Orthorhombic Tl2H2IBr3 from first principles

Tl2H2IBr3 was modelled from TlHBr2 (I4/mcm; itself a constructed crystal) by replacing 25% of the Br by I in an ordered pattern.

Structure relaxed by r2SCAN in our DFT code. Also run on that structure: the hybrid HSE06 (VASP). Relaxed separately: PBEsol (our DFT code).

Computing times, on virtual CPUs of a shared AMD EPYC server
Method | k-points | One run
r2SCAN (our DFT code) | 5×5×5 | 70 s on 1 CPU
PBEsol (our DFT code) | 5×5×5 | 41 s on 1 CPU
TPSS (VASP) | 5×5×5 | not given
HSE06 (VASP) | 3×3×3 | not given
One run is the wall time to compute the 8-atom cell from scratch, at fixed geometry with those k-points, plus any analysis of its bands, orbitals and charges, which differs between methods.

Spin-orbit coupling is left out of the properties listed below, though the crystal holds I and Tl. The formation energy's elemental references include the Br2 molecule and the I2 molecule.

The crystal is orthorhombic (Fmm2). Its primitive cell in fractional coordinates:
a, b, c = 6.782, 6.782, 6.762 Å; α, β, γ = 111.17°, 111.17°, 106.26°
H 0.9751 0.4751 0.4501
H 0.5083 0.0083 0.5167
I 0.1649 0.6649 0.8299
Br 0.8285 0.3285 0.1569
Br 0.6671 0.8519 0.519
Br 0.3519 0.1671 0.519
Tl 0.7521 0.7521 0.0042
Tl 0.2521 0.2521 0.0042

Property | Method and value
Band gap (eV) | r2SCAN gives 2.49, HSE06 gives 2.81, PBEsol gives 1.83
Formation energy (eV/atom) | r2SCAN gives −0.666, PBEsol gives −0.609
Volume per atom (Å³) | r2SCAN gives 29.81, PBEsol gives 28.12
Bulk modulus (GPa) | PBEsol gives 16

In r2SCAN the gap is direct; the valence edge is mainly I p, Tl s and Br p; the conduction edge is mainly Tl p. MN12-L in the program VASP has no result, as it failed a test of convergence.

At 0 K, r2SCAN finds a vibration that is very soft or unstable, though local-orbital PBEsol in the program SIESTA finds no imaginary vibration at the zone centre. Its r2SCAN energy of mixing from TlHBr2 and TlHI2 in the I4/mcm structure is +4 meV/atom.